Relaxed structures from a DFT study of interstitial H in amorphous In-Ga oxide (In:Ga = 1:5)

They can include metastable forms and reference structures, such as a clean host or a free molecule. Learned potentials proposed many of the starting structures, and made any amorphous part.

A periodic cell (Ga60HIn12O108, charge -1), relaxed in HSE06:
181
Lattice="13.0556 0 0 0 13.0556 0 0 0 13.0556" pbc="T T T"
Ga 9.638 10.025 0.1
In 7.837 7.687 0.188
O 9.174 11.762 0.247
O 11.663 5.008 0.321
O 11.35 9.339 0.29
Ga 11.327 6.92 0.421
O 9.538 6.439 0.523
Ga 0.403 4.529 0.627
In 1.942 7.659 0.721
O 0.131 2.668 0.78
Ga 4.526 9.183 0.782
O 5.745 3.262 1.005
O 2.065 5.533 0.967
O 4.021 0.606 1.079
Ga 4.045 2.391 1.121
O 7.128 5.796 1.094
O 3.982 10.895 1.149
Ga 5.481 5.071 1.225
O 8.578 9.19 1.421
O 6.512 12.434 1.392
O 9.319 3.673 1.498
O 12.546 11.178 1.639
O 10.239 0.655 1.694
Ga 1.42 11.029 1.729
Ga 8.694 5.365 1.861
O 3.706 8.102 1.993
O 1.086 9.153 2
Ga 12.228 9.303 2.001
Ga 4.766 12.325 2.028
O 11.555 7.501 2.196
In 8.459 12.249 2.218
O 0.158 0.535 2.294
O 3.041 3.174 2.387
Ga 11.622 12.61 2.521
Ga 0.243 2.395 2.649
O 0.582 4.341 2.654
Ga 2.567 4.984 2.739
O 4.478 5.568 2.655
O 6.494 7.929 2.809
In 9.639 2.243 2.979
Ga 7.825 9.095 3.116
O 10.223 11.434 3.087
Ga 4.852 7.303 3.214
O 2.035 11.785 3.247
O 9.23 5.988 3.503
O 7.521 10.858 3.511
O 8.227 0.85 3.581
O 11.626 2.4 3.61
O 7.402 3.946 3.727
O 1.349 6.707 3.656
Ga 10.512 7.323 3.694
O 4.722 11.886 3.823
H 11.524 4.804 3.858
O 12.218 9.483 3.912
Ga 0.929 0.086 4.01
O 9.44 8.779 4.029
O 1.407 1.9 4.109
Ga 13.046 5.554 4.08
O 4.779 2.094 4.355
Ga 3.07 2.688 4.38
Ga 10.578 10.219 4.407
O 12.195 12.679 4.433
In 1.049 8.583 4.469
O 2.825 4.547 4.581
Ga 6.156 11.093 4.699
Ga 6.09 3.211 4.784
Ga 8.498 4.892 4.823
O 11.772 6.825 4.913
Ga 3.178 11.483 4.851
O 4.16 7.21 4.954
Ga 11.644 3.529 5.073
O 2.783 9.649 5.067
O 9.72 3.514 5.178
O 5.908 9.41 5.208
Ga 7.975 0.59 5.349
O 0.143 4.399 5.609
O 1.907 12.642 5.577
O 5.486 4.714 5.743
Ga 3.811 5.571 5.791
Ga 4.32 8.856 5.814
O 6.874 12.31 5.907
O 7.38 2.249 6.033
Ga 11.251 12.748 5.989
O 9.68 0.703 6.107
O 10.574 11.028 6.056
O 8.122 5.635 6.408
O 0.388 8.313 6.501
O 4.237 11.579 6.505
O 2.687 2.694 6.554
Ga 11.768 7.562 6.61
O 10.126 8.476 6.601
Ga 9.611 2.477 6.769
O 11.464 2.639 6.75
Ga 1.398 3.98 6.872
O 2.389 5.499 7.092
O 12.663 0.104 7.166
Ga 6.405 5.483 7.218
Ga 1.319 12.45 7.264
Ga 5.654 12.648 7.306
O 5.123 1.347 7.371
O 4.703 6.383 7.616
O 4.433 9.053 7.652
Ga 10.296 10.061 7.675
O 11.128 6.351 7.826
In 9.07 7.054 7.845
Ga 3.432 1.771 7.938
Ga 6.898 2.165 7.865
O 1.87 10.843 7.941
Ga 12.527 1.821 7.988
O 6.189 3.869 8.241
Ga 3.717 10.685 8.235
O 7.031 6.958 8.267
O 7.281 0.392 8.359
O 8.804 2.638 8.4
O 0.628 3.212 8.439
In 0.839 9.102 8.409
O 2.022 0.618 8.488
O 11.882 9.548 8.476
Ga 3.12 6.231 8.629
O 10.059 11.793 8.573
Ga 5.559 7.966 8.685
O 5.072 11.826 8.857
O 2.329 7.82 9.027
O 9.396 8.989 9.037
O 11.478 1.193 9.296
Ga 8.556 12.608 9.347
O 9.252 5.66 9.484
O 4.035 2.337 9.633
Ga 11.203 5.813 9.607
Ga 5.035 3.907 9.677
O 0.132 5.787 9.752
O 6.431 9.259 9.754
O 3.524 4.929 9.878
Ga 11.278 12.425 9.947
In 10.033 2.447 10.172
Ga 0.21 3.899 10.231
O 11.388 4.013 10.188
O 4.599 7.42 10.231
Ga 11.416 9.048 10.227
O 3.567 10.197 10.173
Ga 5.826 10.942 10.249
O 0.069 12.128 10.239
Ga 1.295 0.412 10.251
Ga 8.193 9.526 10.271
O 7.695 11.342 10.326
O 0.315 8.906 10.54
O 9.6 0.355 10.695
Ga 7.986 5.217 10.68
Ga 3.042 8.432 10.708
O 11.285 7.286 10.84
O 0.522 1.946 10.95
O 6.418 4.116 10.871
O 11.01 10.708 10.999
Ga 0.321 7.078 11.101
O 2.857 0.103 11.182
Ga 3.963 1.541 11.333
O 7.283 6.715 11.402
O 2.18 6.963 11.592
O 5.732 1.277 11.728
O 8.837 3.868 11.726
Ga 5.521 7.016 11.736
O 0.931 4.41 11.86
O 8.812 9.018 11.871
O 5.452 11.585 11.905
In 2.907 4.95 11.959
In 3.327 11.29 12.091
O 10.771 2.242 12.307
In 12.58 11.077 12.339
O 3.485 2.922 12.445
Ga 12.571 1.623 12.48
In 7.011 2.821 12.455
O 3.157 9.081 12.524
O 11.759 13.017 12.488
O 4.677 5.743 12.734
Ga 6.52 12.933 12.684
Ga 9.867 0.406 12.769
O 8.044 1.048 12.847
O 5.879 8.443 12.885
Ga 10.287 3.892 12.962
O 0.01 7.202 12.958
O 1.458 11.331 12.972

A periodic cell (Ga60HIn12O108, charge +1), relaxed in r2SCAN:
181
Lattice="13.0556 0 0 0 13.0556 0 0 0 13.0556" pbc="T T T"
O 7.968 1.037 0.066
In 7.827 7.763 0.061
H 3.111 2.84 0.205
O 11.617 5.082 0.303
Ga 11.308 7.035 0.31
O 11.379 9.309 0.285
O 9.336 11.772 0.285
O 9.516 6.502 0.418
Ga 0.354 4.642 0.579
In 1.915 7.684 0.695
O 0.126 2.777 0.785
Ga 4.568 9.161 0.832
O 2.043 5.525 0.936
O 5.933 3.336 1.115
Ga 5.521 5.135 1.139
O 4.779 0.637 1.279
O 9.172 3.714 1.335
O 7.083 6.052 1.28
O 8.572 9.25 1.316
O 3.865 10.846 1.268
O 6.631 11.892 1.362
O 12.582 11.203 1.717
O 10.222 0.683 1.786
Ga 8.711 5.441 1.758
Ga 1.543 10.999 1.779
O 3.076 3.115 1.918
O 3.615 8.025 1.905
Ga 4.671 2.281 2.048
Ga 12.203 9.333 2.043
O 11.61 7.486 2.126
O 1.081 9.169 2.081
Ga 4.949 12.052 2.137
In 8.526 12.164 2.244
O 0.088 0.638 2.351
Ga 0.139 2.491 2.647
Ga 2.691 4.823 2.575
O 4.524 5.531 2.618
O 6.142 8.419 2.627
Ga 11.606 12.62 2.6
O 0.536 4.414 2.715
In 9.411 2.307 2.881
Ga 7.789 9.123 2.992
Ga 4.773 7.316 3.14
O 10.272 11.386 3.167
O 2.063 11.842 3.303
O 9.339 5.874 3.427
O 11.458 2.761 3.534
O 8.102 0.795 3.566
Ga 10.572 7.271 3.601
O 1.509 6.806 3.74
O 7.67 10.821 3.688
O 7.668 3.724 3.764
O 9.379 8.65 3.913
O 4.827 11.812 3.946
Ga 0.942 0.144 4.024
O 4.769 2.27 3.997
O 12.117 9.347 3.965
O 1.428 1.969 4.067
Ga 0.277 5.591 4.156
In 1.096 8.686 4.427
O 2.838 4.505 4.465
Ga 10.458 10.091 4.481
O 12.205 12.793 4.499
Ga 3.004 2.674 4.675
Ga 6.217 3.159 4.788
Ga 8.612 4.908 4.832
O 11.729 6.437 4.796
Ga 6.264 10.976 4.837
O 4.191 7.203 4.893
Ga 3.219 11.516 4.922
O 2.846 9.674 5.079
Ga 11.658 3.407 5.223
Ga 7.975 0.52 5.352
O 6.022 9.316 5.406
O 9.858 3.751 5.562
O 0.133 4.338 5.576
O 5.474 4.612 5.64
O 1.968 12.76 5.613
Ga 3.801 5.572 5.717
Ga 4.359 8.81 5.832
O 7.333 2.186 6.023
O 6.905 12.261 6.017
Ga 11.234 12.723 6.038
O 9.664 0.71 6.104
O 10.505 11.026 6.077
O 7.984 5.801 6.257
O 0.341 8.223 6.415
O 10.238 8.452 6.426
Ga 11.763 7.394 6.46
O 2.684 2.69 6.57
O 4.223 11.579 6.585
O 11.573 2.378 6.758
Ga 9.687 2.429 6.88
Ga 1.337 3.982 6.95
O 2.31 5.498 6.997
Ga 6.339 5.485 7.149
O 5.074 1.328 7.273
Ga 1.322 12.383 7.267
O 12.637 12.984 7.277
O 4.632 6.309 7.417
Ga 5.656 12.625 7.383
O 11.067 6.298 7.747
In 9.003 7.082 7.726
O 4.407 9.015 7.678
Ga 10.278 10.025 7.656
Ga 6.885 2.16 7.869
O 1.838 10.76 7.875
Ga 3.423 1.691 7.972
Ga 12.623 1.661 8.077
O 6.171 3.864 8.185
O 6.945 6.878 8.327
In 0.768 9.02 8.327
Ga 3.692 10.652 8.268
O 7.219 0.414 8.441
O 8.785 2.626 8.433
O 1.946 0.625 8.506
O 0.617 3.172 8.457
Ga 3.119 6.223 8.536
O 11.799 9.502 8.575
O 10.054 11.8 8.645
Ga 5.591 8.034 8.716
O 9.033 9.049 8.664
O 2.283 7.773 8.947
O 5.025 11.834 8.937
O 11.473 1.175 9.361
O 9.22 5.724 9.422
Ga 8.547 12.641 9.398
O 4.069 2.287 9.625
Ga 5.024 3.897 9.634
O 0.093 5.787 9.646
Ga 11.153 5.842 9.56
O 3.479 4.882 9.772
O 6.351 9.289 9.874
Ga 11.28 12.411 9.992
O 4.533 7.38 10.142
O 3.424 10.181 10.137
In 10.01 2.454 10.209
Ga 0.163 3.911 10.215
O 11.345 4.045 10.195
Ga 8.17 9.54 10.169
Ga 1.28 0.428 10.329
Ga 5.855 11.035 10.348
O 0.073 12.125 10.333
Ga 11.59 9.084 10.384
O 7.706 11.351 10.366
O 0.419 8.853 10.53
Ga 7.928 5.228 10.574
Ga 2.963 8.428 10.644
O 9.535 0.407 10.778
O 6.391 4.093 10.845
O 11.294 7.295 10.871
O 0.508 1.995 10.97
Ga 0.347 6.992 11.059
O 11.03 10.72 11.096
O 2.842 0.12 11.246
Ga 4.013 1.504 11.33
O 7.235 6.697 11.371
O 2.193 6.952 11.542
O 8.82 3.889 11.629
O 5.767 1.294 11.737
Ga 5.473 7.068 11.662
O 8.909 9.001 11.719
O 0.877 4.513 11.809
In 2.893 4.992 11.875
In 3.263 11.21 12.044
O 5.331 11.658 11.97
O 10.736 2.286 12.347
O 3.394 2.952 12.314
Ga 12.547 1.702 12.51
In 7.071 2.814 12.454
O 3.165 9.071 12.508
In 12.57 11.195 12.484
O 11.75 0.047 12.551
O 4.692 5.736 12.662
Ga 9.828 0.456 12.829
O 5.855 8.498 12.783
Ga 10.261 3.979 12.884
O 0.042 7.17 12.918
Ga 9.681 10.048 13.022
O 1.475 11.391 13.042
Ga 6.318 13.014 12.958

A periodic cell (Ga60HIn12O108, charge +1), relaxed in HSE06:
181
Lattice="13.0556 0 0 0 13.0556 0 0 0 13.0556" pbc="T T T"
O 7.956 1.031 0.032
Ga 9.668 10.027 0.017
In 7.808 7.759 0.098
H 3.12 2.864 0.201
O 11.618 5.089 0.293
O 11.367 9.301 0.318
O 9.341 11.762 0.305
Ga 11.318 7.044 0.353
O 9.527 6.535 0.465
Ga 0.351 4.635 0.567
In 1.912 7.674 0.702
O 0.103 2.78 0.791
Ga 4.497 9.183 0.751
O 2.024 5.532 0.94
O 5.921 3.318 1.096
Ga 5.509 5.116 1.112
O 7.1 5.97 1.185
O 3.846 10.858 1.248
O 4.772 0.632 1.284
O 9.221 3.721 1.375
O 8.563 9.236 1.35
O 6.623 11.909 1.363
O 12.589 11.207 1.707
O 10.217 0.681 1.778
Ga 8.715 5.44 1.768
Ga 1.561 10.999 1.758
O 3.078 3.111 1.889
O 3.657 8.035 1.888
Ga 4.666 2.275 2.042
O 1.101 9.173 2.045
Ga 12.236 9.334 2.046
Ga 4.937 12.047 2.128
O 11.64 7.488 2.16
In 8.518 12.15 2.25
O 0.078 0.645 2.355
Ga 2.693 4.804 2.557
O 4.513 5.523 2.584
Ga 11.606 12.623 2.589
Ga 0.137 2.494 2.653
O 0.542 4.412 2.723
O 6.3 8.203 2.715
In 9.434 2.293 2.881
Ga 7.83 9.088 3.048
Ga 4.798 7.295 3.13
O 10.274 11.399 3.167
O 2.061 11.839 3.29
O 9.312 5.896 3.442
O 11.459 2.761 3.546
O 8.136 0.788 3.572
Ga 10.578 7.256 3.611
O 7.657 10.806 3.677
O 7.668 3.724 3.777
O 1.491 6.824 3.762
O 9.446 8.67 3.936
O 4.816 11.795 3.932
Ga 0.941 0.136 4.012
O 1.445 1.957 4.049
O 4.764 2.282 3.988
O 12.174 9.391 3.964
Ga 0.285 5.589 4.161
O 2.845 4.503 4.449
In 1.093 8.682 4.465
Ga 10.513 10.118 4.472
O 12.203 12.792 4.493
Ga 3.002 2.675 4.674
Ga 6.214 3.163 4.785
Ga 8.604 4.91 4.844
O 11.731 6.431 4.807
Ga 6.259 10.984 4.829
O 4.181 7.201 4.877
Ga 3.212 11.508 4.918
O 2.837 9.67 5.09
Ga 11.649 3.416 5.229
Ga 7.983 0.524 5.355
O 6.002 9.334 5.4
O 9.851 3.75 5.564
O 0.133 4.331 5.575
O 5.473 4.611 5.639
O 1.955 12.74 5.601
Ga 3.805 5.572 5.705
Ga 4.356 8.798 5.825
O 7.322 2.179 6.019
O 6.896 12.273 6.002
Ga 11.24 12.721 6.036
O 9.668 0.707 6.112
O 10.534 11.015 6.084
O 7.987 5.795 6.276
O 0.323 8.209 6.43
Ga 11.748 7.377 6.478
O 10.225 8.433 6.47
O 2.681 2.683 6.565
O 4.216 11.59 6.581
O 11.563 2.391 6.759
Ga 9.686 2.429 6.882
Ga 1.335 3.974 6.948
O 2.32 5.477 6.99
Ga 6.337 5.49 7.149
O 5.076 1.324 7.295
Ga 1.323 12.391 7.263
O 12.645 13.006 7.265
O 4.63 6.306 7.397
Ga 5.654 12.624 7.378
O 4.41 9.014 7.672
Ga 10.283 10.014 7.665
O 11.053 6.278 7.755
In 8.995 7.082 7.753
Ga 6.889 2.158 7.866
O 1.835 10.763 7.86
Ga 3.425 1.698 7.974
Ga 12.605 1.67 8.073
O 6.177 3.863 8.183
O 6.933 6.901 8.309
In 0.777 9.025 8.315
Ga 3.69 10.649 8.254
O 7.227 0.411 8.434
O 8.789 2.613 8.436
O 1.956 0.625 8.502
O 0.611 3.168 8.454
Ga 3.128 6.223 8.516
O 11.819 9.52 8.567
Ga 5.595 8.059 8.729
O 9.052 9.047 8.703
O 10.054 11.793 8.653
O 2.282 7.763 8.927
O 5.035 11.812 8.924
O 11.461 1.175 9.353
O 9.211 5.736 9.446
Ga 8.552 12.641 9.396
O 4.061 2.311 9.623
Ga 5.039 3.905 9.633
Ga 11.146 5.844 9.565
O 0.082 5.776 9.664
O 3.51 4.909 9.77
O 6.36 9.306 9.882
Ga 11.28 12.41 9.989
O 3.389 10.183 10.119
In 10.014 2.45 10.212
Ga 0.148 3.911 10.218
O 11.334 4.042 10.188
O 4.534 7.411 10.15
Ga 8.177 9.546 10.195
Ga 1.268 0.446 10.317
Ga 5.868 11.05 10.346
O 0.066 12.15 10.329
Ga 11.616 9.097 10.368
O 7.71 11.36 10.37
O 0.44 8.844 10.503
Ga 7.937 5.237 10.614
Ga 2.937 8.427 10.623
O 9.541 0.406 10.774
O 6.405 4.09 10.843
O 11.306 7.315 10.837
O 0.485 1.999 10.969
Ga 0.333 6.999 11.057
O 11.063 10.715 11.102
O 2.829 0.145 11.235
Ga 3.998 1.527 11.324
O 7.232 6.712 11.383
O 2.182 6.954 11.541
O 5.744 1.296 11.742
O 8.815 3.892 11.661
Ga 5.471 7.07 11.665
O 0.886 4.496 11.808
O 8.876 9.017 11.762
In 2.885 5.004 11.852
In 3.23 11.232 11.992
O 5.304 11.66 11.959
O 10.73 2.288 12.34
O 3.383 2.97 12.306
In 7.058 2.804 12.442
Ga 12.535 1.706 12.512
O 3.117 9.089 12.485
In 12.558 11.215 12.502
O 11.741 0.055 12.559
O 4.679 5.73 12.643
Ga 9.816 0.443 12.827
O 5.837 8.487 12.808
Ga 10.265 3.971 12.9
O 0.035 7.184 12.913
O 1.467 11.401 13.024
Ga 6.297 13.017 12.958

A periodic cell (Ga60HIn12O108, charge +1), relaxed in r2SCAN:
181
Lattice="13.0556 0 0 0 13.0556 0 0 0 13.0556" pbc="T T T"
In 7.856 7.742 0.015
O 11.619 5.052 0.246
Ga 11.308 6.992 0.215
O 11.384 9.332 0.215
O 9.211 11.78 0.195
O 9.513 6.461 0.365
Ga 0.353 4.631 0.63
In 1.958 7.703 0.681
O 0.153 2.751 0.79
Ga 4.674 9.173 0.918
O 5.79 3.382 1.038
O 2.054 5.531 0.992
Ga 4.088 2.49 1.184
Ga 5.544 5.196 1.222
O 4.031 10.923 1.17
O 9.148 3.687 1.302
O 8.567 9.264 1.253
O 7.112 6.092 1.355
O 6.569 12.341 1.354
O 10.178 0.669 1.74
Ga 8.748 5.433 1.741
O 12.529 11.185 1.685
Ga 1.407 11.029 1.782
O 4.269 0.905 2.017
O 3.587 8.119 1.978
Ga 12.166 9.299 1.982
O 11.535 7.484 2.052
O 1.045 9.162 2.074
Ga 4.878 12.267 2.102
In 8.503 12.217 2.209
O 0.059 0.615 2.336
O 3.03 3.297 2.442
O 6.085 8.535 2.55
Ga 0.074 2.481 2.647
Ga 11.578 12.611 2.579
O 0.333 4.43 2.688
Ga 2.678 5.137 2.739
O 4.549 5.653 2.689
In 9.396 2.308 2.881
Ga 7.783 9.157 2.919
O 10.235 11.374 3.112
Ga 4.771 7.427 3.214
O 2.001 11.822 3.29
O 9.379 5.842 3.416
H 4.758 1.595 3.464
O 11.405 2.693 3.547
O 8.129 0.801 3.592
O 1.503 6.735 3.624
Ga 10.557 7.295 3.575
O 7.602 10.86 3.568
O 7.662 3.713 3.774
O 9.332 8.659 3.881
O 12.08 9.296 3.913
O 4.787 11.796 3.892
Ga 0.901 0.148 4.032
O 1.261 2.005 4.134
Ga 0.205 5.577 4.13
O 4.744 2.13 4.321
Ga 2.922 2.783 4.393
In 1.101 8.656 4.351
Ga 10.45 10.09 4.429
O 12.167 12.759 4.483
O 2.774 4.625 4.6
Ga 6.227 3.158 4.828
Ga 8.645 4.883 4.827
O 11.73 6.483 4.768
Ga 6.225 10.99 4.757
Ga 3.195 11.514 4.871
O 4.176 7.227 4.959
O 2.813 9.67 5.052
Ga 11.681 3.356 5.222
O 5.993 9.321 5.318
Ga 7.985 0.514 5.371
O 9.886 3.738 5.582
O 0.097 4.374 5.591
O 1.946 12.732 5.593
O 5.486 4.629 5.655
Ga 3.813 5.593 5.826
Ga 4.338 8.867 5.837
O 7.359 2.185 6.043
O 10.507 10.992 6.035
O 6.886 12.247 5.966
Ga 11.233 12.697 6.049
O 9.663 0.679 6.139
O 8.015 5.773 6.252
O 0.379 8.208 6.367
O 10.252 8.414 6.388
O 2.675 2.692 6.507
Ga 11.792 7.386 6.452
O 4.206 11.541 6.546
O 11.602 2.319 6.742
Ga 9.713 2.408 6.891
Ga 1.372 3.975 6.908
O 2.312 5.51 7.096
Ga 6.379 5.444 7.164
O 5.089 1.312 7.311
Ga 1.334 12.348 7.254
Ga 5.638 12.606 7.331
O 12.648 12.938 7.27
O 4.657 6.275 7.518
Ga 10.309 9.979 7.611
In 9.043 7.04 7.716
O 4.425 9 7.676
O 11.119 6.305 7.768
Ga 3.404 1.721 7.908
Ga 6.895 2.126 7.881
O 1.85 10.741 7.918
Ga 12.699 1.643 8.053
O 6.179 3.829 8.193
O 6.99 6.829 8.326
In 0.789 8.975 8.318
Ga 3.701 10.633 8.264
O 7.252 0.375 8.405
O 8.81 2.6 8.446
O 0.64 3.185 8.447
O 1.929 0.623 8.48
O 11.818 9.422 8.549
Ga 3.114 6.192 8.642
O 9.078 9.008 8.637
O 10.099 11.759 8.562
Ga 5.586 7.943 8.681
O 5.041 11.813 8.887
O 2.313 7.782 8.997
O 11.55 1.164 9.341
Ga 8.589 12.585 9.325
O 9.256 5.699 9.424
O 4.053 2.258 9.62
Ga 5.018 3.865 9.636
Ga 11.187 5.817 9.581
O 0.124 5.786 9.682
O 6.391 9.208 9.805
O 3.483 4.845 9.864
Ga 11.3 12.391 9.924
O 4.554 7.34 10.149
Ga 8.194 9.505 10.12
In 10.058 2.412 10.192
Ga 0.209 3.898 10.222
O 11.386 4.019 10.194
O 3.55 10.164 10.167
Ga 1.307 0.382 10.31
Ga 5.841 10.922 10.251
O 7.711 11.314 10.292
O 0.087 12.088 10.32
Ga 11.586 9.04 10.373
O 0.414 8.84 10.548
Ga 7.949 5.186 10.555
O 9.637 0.314 10.693
Ga 3.024 8.418 10.689
O 6.397 4.053 10.83
O 11.293 7.262 10.926
O 0.578 1.96 10.978
O 11.024 10.698 11.039
Ga 0.407 6.98 11.086
O 2.871 0.061 11.234
Ga 3.956 1.521 11.333
O 7.232 6.629 11.379
O 8.833 3.848 11.604
O 2.245 6.918 11.573
Ga 5.476 7.032 11.681
O 8.926 8.981 11.677
O 0.907 4.479 11.844
O 5.478 11.584 11.897
O 5.649 1.272 11.965
In 2.92 4.901 11.988
In 3.355 11.192 12.101
O 10.786 2.252 12.316
In 12.615 11.152 12.388
Ga 12.603 1.674 12.508
O 3.439 2.85 12.521
In 7.034 2.833 12.471
O 3.226 9.056 12.536
O 11.801 0.01 12.577
O 4.686 5.755 12.735
Ga 6.614 12.876 12.657
Ga 9.903 0.43 12.771
O 8.071 1.05 12.815
Ga 10.265 3.938 12.85
O 5.88 8.474 12.777
O 0.068 7.159 12.935
Ga 9.687 10.066 12.96
O 1.499 11.339 13.037

A periodic cell (Ga60HIn12O108, charge +1), relaxed in HSE06:
181
Lattice="13.0556 0 0 0 13.0556 0 0 0 13.0556" pbc="T T T"
In 7.868 7.723 0.012
O 11.397 9.428 0.234
O 9.189 11.776 0.212
O 11.644 5.02 0.255
Ga 11.328 6.923 0.269
O 9.529 6.433 0.367
Ga 0.378 4.584 0.632
In 1.945 7.712 0.667
O 0.154 2.723 0.801
Ga 4.661 9.175 0.897
O 5.795 3.393 1.014
O 2.034 5.547 0.995
O 4.05 10.933 1.141
Ga 4.096 2.498 1.178
Ga 5.547 5.203 1.204
O 9.187 3.692 1.34
O 7.124 6.077 1.339
O 8.579 9.219 1.267
O 6.565 12.363 1.359
O 10.166 0.668 1.743
O 12.545 11.202 1.731
Ga 8.751 5.428 1.758
Ga 1.401 11.03 1.784
O 4.286 0.92 2.015
O 3.587 8.12 1.96
Ga 12.171 9.319 1.984
O 11.514 7.511 2.053
O 1.043 9.16 2.074
Ga 4.87 12.274 2.099
In 8.493 12.232 2.219
O 0.044 0.623 2.358
O 3.042 3.311 2.432
O 6.095 8.517 2.567
Ga 11.571 12.617 2.59
Ga 0.071 2.478 2.664
O 0.334 4.417 2.692
Ga 2.686 5.144 2.731
O 4.548 5.666 2.664
In 9.413 2.301 2.89
Ga 7.783 9.152 2.926
O 10.224 11.387 3.114
Ga 4.765 7.432 3.204
O 2.013 11.833 3.277
O 9.366 5.865 3.43
H 4.764 1.612 3.46
O 7.589 10.861 3.549
O 8.151 0.808 3.605
O 11.403 2.698 3.567
O 1.498 6.732 3.637
Ga 10.557 7.31 3.589
O 7.671 3.716 3.791
O 9.337 8.675 3.892
O 12.077 9.289 3.913
O 4.776 11.786 3.883
Ga 0.899 0.141 4.033
O 1.283 1.993 4.123
Ga 0.212 5.565 4.134
O 4.748 2.148 4.311
Ga 2.927 2.79 4.377
In 1.093 8.644 4.356
Ga 10.456 10.105 4.42
O 12.163 12.76 4.494
O 2.786 4.628 4.59
Ga 6.22 10.997 4.745
Ga 6.231 3.166 4.832
Ga 8.647 4.891 4.838
O 11.736 6.48 4.761
Ga 3.188 11.504 4.867
O 4.179 7.229 4.951
O 2.803 9.661 5.047
Ga 11.672 3.364 5.239
O 5.983 9.339 5.323
Ga 7.988 0.52 5.38
O 9.881 3.741 5.596
O 0.101 4.364 5.592
O 1.929 12.705 5.589
O 5.492 4.635 5.656
Ga 3.821 5.595 5.819
Ga 4.335 8.867 5.832
O 7.351 2.181 6.046
O 10.512 10.985 6.033
O 6.874 12.257 5.951
O 9.665 0.68 6.146
Ga 11.232 12.692 6.058
O 8.019 5.77 6.266
O 0.372 8.193 6.362
O 10.241 8.397 6.402
O 2.674 2.686 6.513
Ga 11.783 7.378 6.452
O 4.197 11.543 6.543
O 11.591 2.332 6.755
Ga 9.709 2.408 6.901
Ga 1.375 3.964 6.913
O 2.326 5.49 7.094
Ga 6.379 5.449 7.167
O 5.087 1.304 7.334
Ga 1.334 12.352 7.258
Ga 5.631 12.6 7.321
O 12.652 12.954 7.268
O 4.659 6.275 7.509
Ga 10.313 9.969 7.605
In 9.04 7.038 7.728
O 4.423 8.998 7.671
O 11.112 6.295 7.763
Ga 3.402 1.722 7.914
Ga 6.893 2.12 7.881
O 1.849 10.739 7.907
Ga 12.681 1.649 8.058
O 6.178 3.826 8.19
O 6.984 6.85 8.308
In 0.804 8.972 8.294
Ga 3.697 10.627 8.262
O 7.258 0.37 8.396
O 1.945 0.61 8.489
O 8.812 2.586 8.457
O 0.638 3.174 8.45
O 11.84 9.432 8.514
Ga 3.124 6.189 8.628
O 10.101 11.761 8.551
Ga 5.59 7.96 8.686
O 9.104 9 8.659
O 5.052 11.788 8.872
O 2.313 7.77 8.983
O 11.54 1.158 9.341
Ga 8.598 12.588 9.315
O 9.249 5.695 9.427
O 4.043 2.273 9.625
Ga 5.027 3.865 9.636
Ga 11.186 5.813 9.57
O 0.121 5.763 9.698
O 6.404 9.219 9.808
O 3.513 4.868 9.869
Ga 11.3 12.38 9.916
Ga 8.209 9.509 10.128
In 10.064 2.404 10.197
Ga 0.199 3.891 10.232
O 11.378 4.013 10.192
O 4.558 7.366 10.155
O 3.517 10.168 10.162
Ga 5.866 10.935 10.243
Ga 1.305 0.384 10.313
Ga 11.602 9.049 10.332
O 7.726 11.315 10.278
O 0.08 12.104 10.333
O 0.425 8.836 10.504
Ga 7.962 5.178 10.574
O 9.64 0.311 10.689
Ga 3.008 8.418 10.676
O 6.416 4.037 10.819
O 11.305 7.276 10.864
O 0.557 1.949 10.984
O 11.042 10.694 11.007
Ga 0.385 6.998 11.068
O 2.861 0.071 11.25
Ga 3.944 1.532 11.337
O 7.229 6.617 11.388
O 8.832 3.844 11.63
O 2.223 6.926 11.573
Ga 5.477 7.043 11.681
O 8.912 8.995 11.699
O 0.925 4.451 11.851
O 5.473 11.593 11.878
O 5.632 1.273 11.97
In 2.918 4.919 11.974
In 3.343 11.189 12.087
O 10.781 2.246 12.317
In 12.595 11.157 12.397
Ga 12.591 1.66 12.514
In 7.02 2.821 12.453
O 3.446 2.866 12.521
O 3.225 9.054 12.526
O 11.785 0.003 12.599
O 4.683 5.756 12.72
Ga 6.596 12.88 12.662
Ga 9.887 0.417 12.769
O 8.058 1.047 12.788
O 5.889 8.459 12.796
Ga 10.265 3.924 12.868
O 0.042 7.206 12.913
Ga 9.672 10.062 12.994
O 1.486 11.308 13.032
